Relaxed crystal structures

LiAl2SbTe2 (I-4m2), relaxed in r2SCAN+rVV10:
{"group": "I-4m2", "cell": {"a": 4.298, "c": 19.08}, "sites": [["Li", "2a", 0, 0, 0], ["Al", "4e", 0, 0, 0.3312], ["Sb", "2d", 0, 0.5, 0.75], ["Te", "4f", 0, 0.5, 0.0874]]}

LiIn2AsTe2 (I-4m2), relaxed in r2SCAN+rVV10:
{"group": "I-4m2", "cell": {"a": 4.394, "c": 19.196}, "sites": [["Li", "2a", 0, 0, 0], ["In", "4e", 0, 0, 0.3273], ["As", "2d", 0, 0.5, 0.75], ["Te", "4f", 0, 0.5, 0.0829]]}

LiIn2GaAs2Te2 (P-4m2), relaxed in r2SCAN+rVV10:
{"group": "P-4m2", "cell": {"a": 4.265, "c": 12.56}, "sites": [["Li", "1a", 0, 0, 0], ["Te", "2g", 0, 0.5, 0.1316], ["In", "2f", 0.5, 0.5, 0.2726], ["As", "2g", 0, 0.5, 0.6047], ["Ga", "1d", 0, 0, 0.5]]}

LiIn2SbTe2 (I-4m2), relaxed in r2SCAN+rVV10:
{"group": "I-4m2", "cell": {"a": 4.543, "c": 19.334}, "sites": [["Li", "2a", 0, 0, 0], ["In", "4e", 0, 0, 0.3351], ["Sb", "2d", 0, 0.5, 0.75], ["Te", "4f", 0, 0.5, 0.0783]]}

LiIn2AsTeSe (P-4m2), relaxed in r2SCAN+rVV10:
{"group": "P-4m2", "cell": {"a": 4.311, "c": 18.504}, "sites": [["In", "1a", 0, 0, 0], ["As", "2g", 0, 0.5, 0.0817], ["In", "2f", 0.5, 0.5, 0.1631], ["Se", "2g", 0, 0.5, 0.7552], ["Li", "2e", 0, 0, 0.3168], ["Te", "2g", 0, 0.5, 0.4054], ["In", "1c", 0.5, 0.5, 0.5]]}

LiIn2AsTeSe (Imm2), relaxed in r2SCAN+rVV10:
{"group": "Imm2", "cell": {"a": 4.35, "b": 4.271, "c": 18.508}, "sites": [["Li", "2a", 0, 0, 0], ["Te", "2b", 0, 0.5, 0.091], ["In", "2a", 0, 0, 0.6842], ["As", "2b", 0, 0.5, 0.7672], ["In", "2a", 0, 0, 0.3473], ["Se", "2b", 0, 0.5, 0.4305]]}

Li2In3GaAs2Te2Se2 (P-4m2), relaxed in r2SCAN+rVV10:
{"group": "P-4m2", "cell": {"a": 4.231, "c": 18.499}, "sites": [["In", "1a", 0, 0, 0], ["As", "2g", 0, 0.5, 0.0837], ["In", "2f", 0.5, 0.5, 0.1673], ["Te", "2g", 0, 0.5, 0.7365], ["Li", "2e", 0, 0, 0.3541], ["Se", "2g", 0, 0.5, 0.4282], ["Ga", "1c", 0.5, 0.5, 0.5]]}

LiIn2AsTe2 (P-4m2), relaxed in r2SCAN+rVV10:
{"group": "P-4m2", "cell": {"a": 4.395, "c": 19.19}, "sites": [["In", "1a", 0, 0, 0], ["As", "2g", 0, 0.5, 0.0772], ["In", "2f", 0.5, 0.5, 0.1545], ["Te", "2g", 0, 0.5, 0.7556], ["Li", "2e", 0, 0, 0.3273], ["Te", "2g", 0, 0.5, 0.4102], ["In", "1c", 0.5, 0.5, 0.5]]}

LiIn3As2Te2 (P-4m2), relaxed in r2SCAN+rVV10:
{"group": "P-4m2", "cell": {"a": 4.367, "c": 12.655}, "sites": [["Li", "1a", 0, 0, 0], ["Te", "2g", 0, 0.5, 0.1268], ["In", "2f", 0.5, 0.5, 0.2639], ["As", "2g", 0, 0.5, 0.618], ["In", "1d", 0, 0, 0.5]]}

Li2In5As3Te4 (I-4m2), relaxed in r2SCAN+rVV10:
{"group": "I-4m2", "cell": {"a": 4.379, "c": 44.518}, "sites": [["In", "2a", 0, 0, 0], ["As", "4f", 0, 0.5, 0.0334], ["In", "4e", 0, 0, 0.5669], ["Te", "4f", 0, 0.5, 0.8942], ["Li", "4e", 0, 0, 0.1417], ["Te", "4f", 0, 0.5, 0.1777], ["In", "4e", 0, 0, 0.7166], ["As", "2d", 0, 0.5, 0.75]]}

Li2In5As3Te4 (Cmc21), relaxed in r2SCAN+rVV10:
{"group": "Cmc2_1", "cell": {"a": 4.371, "b": 54.286, "c": 7.197}, "sites": [["In", "4a", 0, 0.023, 0.5088], ["As", "4a", 0, 0.0225, 0.8799], ["In", "4a", 0, 0.5444, 0.0084], ["As", "4a", 0, 0.5448, 0.3789], ["In", "4a", 0, 0.5905, 0.5], ["Te", "4a", 0, 0.593, 0.886], ["Li", "4a", 0, 0.1177, -0.0027], ["Te", "4a", 0, 0.1177, 0.3735], ["Li", "4a", 0, 0.166, 0.4967], ["Te", "4a", 0, 0.1659, 0.8733], ["In", "4a", 0, 0.6932, 0.9994], ["Te", "4a", 0, 0.6909, 0.3857], ["In", "4a", 0, 0.7395, 0.5086], ["As", "4a", 0, 0.7388, 0.8783]]}
